Relaxed surfaces of GaAlO3 (R-3)

Miller indices refer to the conventional cell with roughly a = 4.9 Å, c = 13.2 Å. A slab's termination, or an adsorbate's site, needn't be the most stable one. Unless it was free, the lattice is the bulk crystal's, which may come from another functional.

A (0001) slab (6 Al, 6 Ga and 18 O atoms), relaxed in r2SCAN:
30
Lattice="4.8685 0 0 -2.4342 4.2162 0 0 0 26.5169" pbc="T T F"
Ga 0 0 7.592
O 1.76 0.035 7.767
O 3.959 1.506 7.767
O 1.585 2.675 7.767
Al 0 2.811 8.663
Al 2.434 1.405 8.888
O 0.789 1.525 9.894
O -1.508 2.77 9.894
O 0.719 4.137 9.894
Ga 0 0 10.751
Ga 0 2.811 11.365
O 1.486 0.037 12.193
O 4.094 1.269 12.193
O 1.723 2.911 12.193
Al 2.434 1.405 13.035
Al 0 0 13.482
O 3.209 0.137 14.324
O 0.948 1.369 14.324
O 3.145 2.711 14.324
Ga 0 2.811 15.152
Ga 2.434 1.405 15.766
O -0.719 1.485 16.623
O 1.508 2.851 16.623
O -0.789 4.096 16.623
Al 0 0 17.629
Al 0 2.811 17.854
O 0.675 1.371 18.75
O -1.585 2.947 18.75
O 0.91 4.115 18.75
Ga 2.434 1.405 18.924
